Relaxed structures: Pnma YAlO3(001) on Ia-3 Ho2O3(110)

2 cells of YAlO3(001) on 1 of Ho2O3(110), with [110] along [1-1-1]; the film is strained by +0.9% and −1.1% in the plane and +0.1% along its normal. The learned potential PET-MAD placed the film on the substrate, for up to three pairs of terminations. DFT then relaxed up to 6 Å on each side of the interface, with the rest of the substrate held and the rest of the film rigid, and the same atoms of each slab alone.

The interface (28 Al, 40 Ho, 144 O and 28 Y atoms), relaxed in r2SCAN+rVV10:
240
Lattice="9.0931 0 0 -3.031 8.573 0 0 0 50.4" pbc="T T F"
O 3.809 2.333 6.924
O 0.842 4.227 6.866
Ho 4.295 0.214 7.044
O 6.609 5.887 7.078
O 2.426 6.913 7.112
Ho 1.524 2.198 7.227
Ho 4.576 6.478 7.265
O -0.674 1.921 7.434
Ho -1.246 4.128 7.415
O 2.256 0.013 7.479
Ho 1.705 5.299 8.586
O 5.21 7.761 8.836
O 5.203 0.79 8.888
O 4.006 5.184 8.864
Ho -1.695 7.21 8.911
Ho 4.366 2.966 8.979
O 6.547 3.356 9.132
O -0.467 5.348 9.126
Ho 7.418 1.241 9.24
O 2.053 3.067 9.157
O -0.733 8.477 10.55
O 2.029 6.371 10.623
Ho 4.343 6.563 10.666
O -0.46 2.288 10.817
Ho -1.501 4.295 10.889
Ho 1.511 8.571 10.901
O 6.536 6.288 10.955
Ho 1.721 2.015 11.117
O 4.027 2.207 11.113
O 6.798 0.069 11.214
Ho -1.319 7.362 12.527
O 6.531 3.208 12.603
O 4.023 5.537 12.613
O -0.469 5.212 12.691
Ho 7.774 1.349 12.768
O 2.039 3.439 12.845
Ho 1.712 5.636 12.768
O 0.848 0.797 12.933
O 0.848 7.782 12.923
Ho 4.35 3.354 13.009
O 3.879 8.567 14.303
Ho 7.381 4.426 14.383
O -2.309 6.666 14.392
O 3.753 1.824 14.536
Ho 1.515 2.143 14.624
Ho 4.546 6.43 14.624
O -0.722 2.463 14.712
O 5.214 4.292 14.945
O 2.309 6.194 14.857
Ho 1.712 8.434 14.865
Ho 7.774 0.933 16.24
O 2.183 3.49 16.315
O -0.848 5.078 16.325
O 0.992 0.848 16.403
Ho 4.35 2.937 16.48
Ho -1.712 7.223 16.48
O 5.593 1.078 16.645
O 5.07 7.323 16.636
O 0.468 7.648 16.557
Ho 1.319 5.497 16.721
O 5.34 4.203 18.016
O 8.101 2.098 18.104
Ho 1.319 2.282 18.096
O 2.563 6.57 18.248
Ho 4.546 0 18.336
Ho -1.516 4.287 18.336
O 3.5 2.003 18.424
Ho 4.743 6.291 18.577
O -2.039 6.475 18.569
O 0.722 4.37 18.657
Ho 4.748 3.079 19.943
O 0.991 1.247 20.043
O 0.463 7.482 20.013
O 5.595 0.932 20.096
Ho 7.772 1.355 20.18
Ho 1.717 5.633 20.193
O 5.082 7.729 20.274
O 6.917 3.503 20.369
O 3.891 5.091 20.358
Ho -1.71 7.642 20.434
Ho 4.356 0.138 21.796
O 3.721 2.384 21.781
O 0.859 4.286 21.758
O 6.8 6.12 21.997
Ho 1.519 2.141 22.065
Ho 4.541 6.434 22.063
O 2.311 6.738 22.115
O 8.366 1.899 22.27
Ho -1.306 4.148 22.342
O 2.185 0.006 22.394
O 5.315 0.84 23.586
Ho 1.762 5.22 23.658
Ho 4.398 2.911 23.838
O 4.034 5.139 23.784
O 5.183 7.711 23.849
Ho -1.703 7.203 23.895
Ho 7.351 1.165 24.026
O 1.986 3.012 24.088
O 6.607 3.382 24.073
O -0.409 5.322 24.139
O 1.968 6.521 25.545
Y 4.352 6.465 25.644
O 4.012 1.991 25.747
O -0.549 2.087 25.728
O 6.583 6.157 25.702
O -1.056 8.498 25.694
Y -1.357 4.328 25.93
Y 1.751 2.201 26.148
O 6.706 0.021 26.349
O 3.21 4.479 26.44
Y 1.301 8.475 26.444
Al 7.392 1.515 26.927
O 6.15 2.756 27.029
Al 1.617 5.428 26.968
Al -1.626 7.302 26.959
Al 4.391 3.24 27.079
O -0.106 6.323 27.153
O 0.814 3.878 27.577
O 3.211 2.291 28.041
O 6.079 6.82 27.999
O -1.154 8.512 28.338
O 8.132 1.729 28.479
O 4.811 4.282 28.534
O 2.251 6.146 28.462
O 1.469 8.567 28.795
O 7.465 4.397 28.98
Al -0.151 3.299 29.324
Al 5.902 5.523 29.334
Al 2.915 1.121 29.373
Y 2.756 4.104 29.419
Y -0.002 6.654 29.448
Y 5.969 8.506 29.462
Y 6.101 2.579 29.556
Al 2.845 7.521 29.559
O 1.354 2.235 29.84
O 4.452 6.712 29.904
O 6.497 0.47 30.489
O 4.036 2.209 30.534
O 0.559 4.705 30.453
O -2.014 6.535 30.519
O 2.562 0.061 30.907
O 8.042 2.627 30.955
O 5.577 4.406 30.992
O 1.946 6.902 30.992
O -0.064 0.193 31.604
O 2.967 4.479 31.604
Y 4.566 0.305 31.975
Al 7.45 1.173 32.035
Al 4.419 3.316 32.036
Y -1.496 4.592 31.975
Al 1.388 5.459 32.035
Al -1.643 7.602 32.036
Y 1.243 2.04 32.097
Y 4.274 6.326 32.097
O 5.872 2.153 32.466
O -0.19 6.44 32.466
O 3.267 2.254 33.11
O 0.773 4.02 33.111
O 6.298 6.54 33.11
O 3.804 8.307 33.111
O 1.751 0.11 33.55
O 8.352 1.878 33.546
O 4.782 4.397 33.55
O 2.29 6.164 33.546
O 4.356 0.009 34.192
O 7.387 4.295 34.192
Al 2.904 1.173 34.624
Al -0.126 3.316 34.624
Y 2.758 4.185 34.562
Al 5.935 5.46 34.624
Al 2.905 7.603 34.624
Y 5.789 8.472 34.562
Y 6.081 2.45 34.683
Y 0.019 6.737 34.683
O 1.452 2.338 35.054
O 4.483 6.624 35.054
O 6.548 0.469 35.7
O 4.058 2.238 35.696
O 0.486 4.756 35.7
O -2.004 6.524 35.696
O 2.543 0.094 36.139
O 8.065 2.612 36.134
O 5.574 4.381 36.139
O 2.003 6.898 36.134
O -0.064 0.193 36.779
O 2.967 4.479 36.779
Y 4.566 0.305 37.15
Al 7.45 1.173 37.21
Al 4.419 3.316 37.211
Y -1.496 4.592 37.15
Al 1.388 5.459 37.21
Al -1.643 7.602 37.211
Y 1.243 2.04 37.272
Y 4.274 6.326 37.272
O 5.872 2.153 37.641
O -0.19 6.44 37.641
O 3.291 2.286 38.334
O 0.776 3.998 38.265
O 6.322 6.573 38.334
O 3.806 8.284 38.265
O 1.736 0.161 38.658
O 4.766 4.447 38.658
O 8.324 1.865 38.76
O 2.262 6.152 38.76
O 4.392 0.019 39.347
O 7.423 4.306 39.347
Al 2.904 1.164 39.79
Al -0.141 3.313 39.797
Y 2.779 4.193 39.807
Al 5.935 5.45 39.79
Al 2.89 7.6 39.797
Y 5.81 8.479 39.807
Y 6.034 2.401 39.856
Y -0.028 6.688 39.856
O 1.416 2.312 40.24
O 4.447 6.598 40.24
O 6.616 0.443 40.798
O 0.554 4.729 40.798
O 3.925 2.21 41.048
O -2.138 6.496 41.048
O 5.588 4.222 41.056
O -0.474 8.508 41.056
O 8.06 2.569 41.491
O 1.998 6.856 41.491
O 9.023 0.165 42.242
O 2.961 4.451 42.242
Al 7.238 1.095 42.376
Al 4.648 3.564 42.403
Al 1.176 5.381 42.376
Al -1.414 7.851 42.403
Y 4.414 0.316 42.532
Y 1.224 2.258 42.471
Y 7.445 4.602 42.532
Y 4.255 6.544 42.471
O 5.773 2.195 42.84
O -0.289 6.482 42.84
O 2.377 0.646 43.436
O 0.465 4.048 43.374
O 5.408 4.933 43.436
O 3.496 8.334 43.374

The strained slab of Pnma YAlO3(001) alone (28 Al, 84 O and 28 Y atoms), relaxed in r2SCAN+rVV10:
140
Lattice="9.0931 0 0 -3.031 8.573 0 0 0 30.72" pbc="T T F"
O 3.436 1.693 6.561
O -0.708 2.574 6.605
O 6.465 5.979 6.561
O 2.322 6.86 6.606
O 0.044 0.145 7.133
O 3.073 4.431 7.134
Y 1.395 2.028 7.448
Y 4.425 6.314 7.448
Y 4.581 0.07 7.505
Y -1.483 4.355 7.505
Al 7.671 1.253 7.603
Al 4.189 3.059 7.581
Al 1.607 5.539 7.604
Al -1.873 7.345 7.58
O 5.888 2.203 7.739
O -0.175 6.487 7.739
O 0.778 4.072 8.478
O 3.809 8.359 8.476
O 1.887 0.138 8.933
O 3.251 2.42 8.932
O 4.917 4.425 8.932
O 6.281 6.706 8.931
O 8.294 1.909 9.176
O 2.232 6.196 9.176
O 4.399 0.043 9.735
O 7.43 4.329 9.735
Y 2.819 4.241 10.134
Y 5.85 8.527 10.134
Al 2.906 1.187 10.191
Y 6.06 2.448 10.169
Al -0.11 3.326 10.184
Al 5.937 5.474 10.191
Y -0.002 6.735 10.168
Al 2.92 7.612 10.185
O 1.415 2.329 10.627
O 4.446 6.615 10.626
O 6.585 0.487 11.212
O 0.523 4.774 11.212
O 4.076 2.199 11.317
O -1.986 6.485 11.316
O 2.52 0.069 11.642
O 5.551 4.356 11.642
O 8.063 2.638 11.707
O 2.001 6.925 11.707
O -0.059 0.2 12.341
O 2.971 4.486 12.341
Y 4.571 0.312 12.712
Y -1.491 4.599 12.712
Al 7.455 1.18 12.772
Y 1.247 2.046 12.834
Al 4.424 3.323 12.773
Al 1.393 5.466 12.772
Y 4.279 6.333 12.834
Al -1.638 7.609 12.773
O 5.876 2.16 13.203
O -0.186 6.447 13.203
O 3.271 2.26 13.847
O 0.778 4.027 13.849
O 6.302 6.547 13.847
O 3.809 8.314 13.849
O 1.755 0.117 14.287
O 8.357 1.885 14.284
O 4.786 4.404 14.287
O 2.295 6.171 14.284
O 4.36 0.016 14.93
O 7.391 4.302 14.93
Y 2.762 4.192 15.299
Y 5.793 8.478 15.299
Al 2.908 1.18 15.361
Y 6.086 2.457 15.42
Al -0.122 3.323 15.361
Al 5.939 5.467 15.361
Y 0.024 6.744 15.42
Al 2.909 7.609 15.361
O 1.456 2.345 15.792
O 4.487 6.631 15.792
O 6.553 0.476 16.437
O 4.063 2.245 16.433
O 0.491 4.763 16.437
O -1.999 6.531 16.433
O 2.547 0.101 16.876
O 8.069 2.619 16.871
O 5.578 4.388 16.876
O 2.007 6.905 16.871
O -0.059 0.2 17.516
O 2.971 4.486 17.516
Y 4.571 0.312 17.887
Al 7.455 1.18 17.947
Al 4.424 3.323 17.948
Y -1.491 4.599 17.887
Al 1.393 5.466 17.947
Al -1.638 7.609 17.948
Y 1.247 2.046 18.009
Y 4.279 6.333 18.009
O 5.876 2.16 18.378
O -0.186 6.447 18.378
O 0.78 4.005 19.002
O 3.811 8.291 19.002
O 3.296 2.293 19.071
O 6.327 6.58 19.071
O 1.74 0.167 19.395
O 4.771 4.454 19.395
O 8.328 1.872 19.497
O 2.266 6.158 19.497
O 4.396 0.026 20.084
O 7.428 4.312 20.084
Al 2.909 1.171 20.527
Al -0.136 3.32 20.535
Y 2.784 4.2 20.544
Al 5.94 5.457 20.527
Al 2.895 7.606 20.535
Y 5.815 8.486 20.544
Y 6.038 2.408 20.593
Y -0.024 6.694 20.593
O 1.421 2.318 20.977
O 4.452 6.605 20.977
O 6.621 0.45 21.535
O 0.559 4.736 21.535
O 3.929 2.217 21.786
O 5.592 4.229 21.793
O -2.133 6.503 21.786
O -0.47 8.515 21.793
O 8.064 2.576 22.228
O 2.002 6.863 22.228
O 9.027 0.172 22.979
O 2.965 4.458 22.979
Al 7.242 1.101 23.113
Al 4.652 3.571 23.14
Al 1.18 5.388 23.113
Al -1.41 7.858 23.14
Y 1.229 2.264 23.208
Y 4.26 6.551 23.208
Y 4.418 0.323 23.27
Y 7.449 4.609 23.27
O 5.778 2.202 23.577
O -0.284 6.489 23.577
O 0.469 4.054 24.111
O 3.5 8.341 24.111
O 2.382 0.653 24.173
O 5.413 4.94 24.173

The interface (28 Al, 40 Ho, 144 O and 28 Y atoms), relaxed in r2SCAN+rVV10:
240
Lattice="9.0931 0 0 -3.031 8.573 0 0 0 50.4" pbc="T T F"
O 5.105 0.793 6.982
Ho 1.711 5.082 7.011
O 3.893 5.097 7.047
O 5.371 7.931 6.98
Ho 4.335 2.896 7.215
O -0.445 5.47 7.181
Ho -1.734 7.216 7.24
O 2.014 3.032 7.308
Ho 7.255 1.172 7.405
O 6.44 3.249 7.375
Ho 4.357 6.539 8.611
O -0.756 8.485 8.629
O 2.009 6.332 8.746
O -0.491 2.248 8.908
Ho -1.49 4.251 8.875
Ho 1.489 8.553 8.942
O 6.551 6.285 9.02
Ho 1.673 2.008 9.232
O 6.746 0.083 9.272
O 3.996 2.173 9.256
Ho -1.327 7.343 10.643
O 6.543 3.222 10.695
O 4.045 5.572 10.671
O -0.474 5.216 10.776
Ho 7.751 1.348 10.857
O 2.035 3.442 10.949
Ho 1.716 5.638 10.875
O 0.839 0.787 11.035
O 0.832 7.784 11.016
Ho 4.363 3.365 11.098
O 3.879 8.567 12.421
Ho 7.381 4.426 12.501
O -2.309 6.666 12.509
O 3.753 1.824 12.654
Ho 1.515 2.143 12.742
Ho 4.546 6.43 12.742
O -0.722 2.463 12.83
O 2.309 6.194 12.974
Ho 1.712 8.434 12.983
O 5.214 4.292 13.062
Ho 7.774 0.933 14.357
O 2.183 3.49 14.433
O -0.848 5.078 14.443
O 0.992 0.848 14.521
Ho 4.35 2.937 14.598
Ho -1.712 7.223 14.598
O 0.468 7.648 14.675
O 5.593 1.078 14.763
Ho 1.319 5.497 14.839
O 5.07 7.323 14.753
O 5.34 4.203 16.134
O 8.101 2.098 16.222
Ho 1.319 2.282 16.213
O 2.563 6.57 16.366
Ho 4.546 0 16.454
O 3.5 2.003 16.542
Ho -1.516 4.287 16.454
Ho 4.743 6.291 16.695
O -2.039 6.475 16.687
O 0.722 4.37 16.775
Ho 4.743 3.076 18.07
O 0.468 7.495 18.145
O 5.593 0.925 18.233
O 0.992 1.25 18.155
Ho 7.774 1.349 18.31
Ho 1.712 5.636 18.31
O 5.07 7.725 18.387
O 6.91 3.495 18.466
O 3.879 5.083 18.476
Ho -1.712 7.64 18.551
O 0.844 4.287 19.837
Ho 4.342 0.147 19.935
O 3.766 2.38 19.944
Ho 1.519 2.145 20.138
O 6.788 6.106 20.085
Ho 4.558 6.425 20.177
O 2.323 6.762 20.25
O 8.368 1.899 20.394
Ho -1.304 4.135 20.375
O -0.87 8.57 20.46
Ho 1.759 5.252 21.797
O 5.216 0.826 21.888
O 5.212 7.76 21.931
O 4.052 5.142 21.953
Ho 4.342 2.947 22.058
O 2.085 3.066 22.122
O 6.515 3.371 22.09
Ho -1.71 7.207 22.061
O -0.454 5.356 22.184
Ho 7.392 1.205 22.313
O -0.635 8.542 23.327
O -0.403 2.374 23.584
O 2.101 6.433 23.591
Ho -1.472 4.259 23.711
Ho 4.331 6.64 23.682
Ho 1.512 8.509 23.81
Ho 1.668 1.875 23.859
O 6.548 6.216 24.081
O 3.924 2.252 24.216
O 6.815 0.166 24.288
O -1.257 4.381 25.928
O 4.455 6.615 25.939
O 4.649 0.08 26.017
O 1.535 2.434 25.981
Y 6.72 6.404 26.313
Y 3.825 2.198 26.413
O -0.981 8.399 26.406
O 5.221 4.168 26.469
Y 6.812 0.072 26.609
Al 0.8 1.067 27.018
Al 6.794 3.295 27.011
Y 0.754 4.318 26.963
Al 3.81 5.354 27.034
Al 0.621 7.571 27.041
O 8.173 1.952 27.084
O 2.031 6.177 27.118
O 5.633 2.018 27.817
O 3.017 3.849 27.846
O -0.5 6.287 27.84
O 6.007 8.128 27.808
O 7.14 4.093 28.544
O 1.439 1.682 28.55
O 4.465 5.949 28.555
O 0.988 8.392 28.567
O 3.597 8.388 28.978
O 0.601 4.112 29.095
Al 5.196 0.973 29.422
Y 5.067 3.986 29.446
Al 5.174 7.416 29.41
Y -0.726 2.247 29.537
Al 2.196 3.101 29.481
Al -0.894 5.283 29.47
Y 2.316 6.568 29.547
Y -1.055 8.254 29.453
O 3.776 2.168 29.877
O 6.76 6.435 29.882
O 8.849 0.27 30.519
O 6.344 2.045 30.523
O 2.795 4.557 30.536
O 0.262 6.342 30.533
O 1.286 2.428 31.021
O -1.228 4.203 31.017
O 4.294 6.732 31.008
O 1.818 8.486 31.011
O 2.231 0.004 31.631
O 5.262 4.291 31.631
Y 6.856 0.12 32.002
Y 0.794 4.407 32.002
Al 0.65 0.986 32.062
Y 3.536 1.852 32.123
Al 6.712 3.129 32.061
Al 3.681 5.272 32.062
Y 6.567 6.138 32.123
Al 0.65 7.415 32.061
O 8.162 1.967 32.493
O 2.1 6.254 32.493
O 5.561 2.069 33.138
O 3.064 3.831 33.136
O -0.502 6.356 33.138
O 6.095 8.118 33.136
O 1.548 1.687 33.576
O 7.076 4.214 33.573
O 4.579 5.974 33.576
O 1.014 8.501 33.573
O 0.584 4.11 34.219
O 3.615 8.396 34.219
Y 5.054 3.995 34.588
Y -1.008 8.281 34.588
Al 5.196 0.986 34.65
Y -0.72 2.264 34.71
Al 2.166 3.129 34.65
Al -0.866 5.273 34.65
Y 2.311 6.55 34.71
Al 5.197 7.415 34.65
O 3.748 2.148 35.081
O 6.779 6.435 35.081
O 8.847 0.286 35.722
O 6.349 2.044 35.726
O 2.785 4.572 35.722
O 0.287 6.33 35.726
O 1.269 2.429 36.165
O -1.229 4.188 36.16
O 4.3 6.715 36.165
O 1.802 8.474 36.16
O 2.231 0.004 36.805
O 5.262 4.291 36.805
Y 6.856 0.12 37.176
Al 0.65 0.986 37.237
Al 6.712 3.129 37.236
Y 0.794 4.407 37.176
Al 3.681 5.272 37.237
Al 0.65 7.415 37.236
Y 3.536 1.852 37.298
Y 6.567 6.138 37.298
O 8.162 1.967 37.667
O 2.1 6.254 37.667
O 5.55 2.062 38.287
O 3.064 3.821 38.288
O -0.512 6.348 38.287
O 6.095 8.108 38.288
O 1.562 1.685 38.747
O 7.068 4.221 38.747
O 4.593 5.972 38.747
O 1.006 8.508 38.747
O 0.575 4.094 39.4
O 3.606 8.381 39.4
Al 5.191 0.98 39.827
Al 2.163 3.122 39.826
Y 5.064 4.012 39.775
Al -0.871 5.266 39.827
Al 5.194 7.408 39.826
Y -0.998 8.299 39.775
Y -0.709 2.28 39.905
Y 2.322 6.566 39.905
O 3.761 2.17 40.261
O 6.792 6.456 40.261
O 8.895 0.276 40.792
O 6.326 2.092 40.792
O 2.832 4.562 40.792
O 0.264 6.378 40.792
O 1.294 2.377 41.378
O -1.284 4.199 41.377
O 4.325 6.664 41.378
O 1.747 8.486 41.377
O 2.282 0.078 42.257
Al 0.526 0.898 42.337
Al 6.673 2.982 42.337
O 5.313 4.365 42.257
Al 3.557 5.185 42.337
Al 0.611 7.268 42.337
Y 6.836 0.089 42.516
Y 3.634 1.994 42.478
Y 0.774 4.376 42.516
Y 6.665 6.28 42.478
O 8.228 2.057 42.766
O 2.166 6.343 42.766
O 5.634 1.818 43.312
O 2.806 3.82 43.314
O -0.428 6.104 43.312
O 5.837 8.107 43.314

The strained slab of Pnma YAlO3(001) alone (28 Al, 84 O and 28 Y atoms), relaxed in r2SCAN+rVV10:
140
Lattice="9.0931 0 0 -3.031 8.573 0 0 0 30.72" pbc="T T F"
O 4.763 0.151 6.697
O 1.531 2.435 6.697
O -1.301 4.436 6.696
O 4.563 6.72 6.697
O 5.198 4.193 7.23
O -0.862 8.483 7.232
Y 3.575 1.898 7.466
Y 0.702 4.266 7.528
Y 6.604 6.182 7.469
Y 3.735 8.553 7.528
Al 0.787 1.077 7.673
Al 6.76 3.281 7.673
Al 3.817 5.363 7.673
Al 0.699 7.569 7.673
O 8.122 1.899 7.757
O 2.061 6.186 7.756
O 5.622 2.057 8.622
O 3.042 3.881 8.622
O -0.44 6.343 8.621
O 6.074 8.167 8.621
O 1.501 1.697 9.217
O 7.106 4.165 9.215
O 4.534 5.983 9.216
O 1.046 8.449 9.216
O 0.582 4.095 9.745
O 3.613 8.381 9.745
Y 5.046 3.979 10.116
Y -1.015 8.266 10.116
Al 5.209 0.991 10.18
Y -0.723 2.249 10.233
Al 2.176 3.136 10.181
Al -0.854 5.278 10.18
Y 2.308 6.535 10.233
Al 5.207 7.423 10.181
O 3.76 2.159 10.599
O 6.791 6.447 10.599
O 8.847 0.285 11.253
O 6.359 2.044 11.253
O 2.785 4.572 11.253
O 0.297 6.331 11.253
O 1.274 2.438 11.715
O -1.212 4.195 11.713
O 4.306 6.724 11.714
O 1.82 8.482 11.713
O 2.239 0.006 12.342
O 5.27 4.293 12.342
Y 6.864 0.122 12.713
Y 0.801 4.409 12.713
Al 0.658 0.988 12.773
Y 3.544 1.854 12.835
Al 6.72 3.131 12.773
Al 3.689 5.274 12.773
Y 6.575 6.14 12.835
Al 0.658 7.417 12.773
O 8.17 1.969 13.204
O 2.108 6.256 13.204
O 5.568 2.071 13.849
O 3.071 3.833 13.848
O -0.494 6.358 13.849
O 6.102 8.12 13.848
O 1.556 1.689 14.287
O 7.084 4.216 14.284
O 4.587 5.976 14.287
O 1.022 8.502 14.284
O 0.592 4.112 14.93
O 3.623 8.398 14.93
Y 5.062 3.997 15.3
Y -1 8.284 15.3
Al 5.204 0.988 15.362
Y -0.713 2.266 15.421
Al 2.174 3.131 15.362
Al -0.858 5.275 15.362
Y 2.318 6.552 15.421
Al 5.205 7.417 15.362
O 3.756 2.15 15.792
O 6.787 6.437 15.792
O 8.855 0.288 16.433
O 6.357 2.046 16.437
O 2.793 4.574 16.433
O 0.295 6.332 16.437
O 1.277 2.431 16.876
O -1.221 4.19 16.872
O 4.308 6.717 16.876
O 1.81 8.476 16.872
O 2.239 0.006 17.517
O 5.27 4.293 17.517
Y 6.864 0.122 17.888
Al 0.658 0.988 17.948
Al 6.72 3.131 17.948
Y 0.801 4.409 17.888
Al 3.689 5.274 17.948
Al 0.658 7.417 17.948
Y 3.544 1.854 18.01
Y 6.575 6.14 18.01
O 8.17 1.969 18.379
O 2.108 6.256 18.379
O 5.557 2.064 18.999
O 3.072 3.823 18.999
O -0.505 6.35 18.999
O 6.103 8.11 18.999
O 1.569 1.687 19.459
O 7.076 4.223 19.458
O 4.6 5.974 19.459
O 1.014 8.51 19.458
O 0.583 4.096 20.111
O 3.614 8.383 20.111
Al 5.199 0.982 20.538
Al 2.17 3.123 20.537
Y 5.072 4.014 20.486
Al -0.863 5.268 20.538
Al 5.201 7.41 20.537
Y -0.991 8.301 20.486
Y -0.701 2.281 20.616
Y 2.33 6.568 20.616
O 3.769 2.171 20.972
O 6.8 6.458 20.972
O 8.902 0.278 21.503
O 6.333 2.094 21.503
O 2.84 4.564 21.503
O 0.272 6.38 21.503
O 1.302 2.38 22.09
O -1.276 4.201 22.089
O 4.333 6.666 22.09
O 1.755 8.488 22.089
O 2.29 0.08 22.968
Al 0.534 0.9 23.048
Al 6.681 2.984 23.048
O 5.321 4.367 22.968
Al 3.565 5.187 23.048
Al 0.619 7.27 23.048
Y 6.844 0.091 23.227
Y 3.642 1.996 23.189
Y 0.782 4.378 23.227
Y 6.673 6.282 23.189
O 8.236 2.059 23.477
O 2.174 6.345 23.477
O 5.642 1.82 24.024
O 2.813 3.822 24.026
O -0.42 6.106 24.024
O 5.845 8.109 24.026
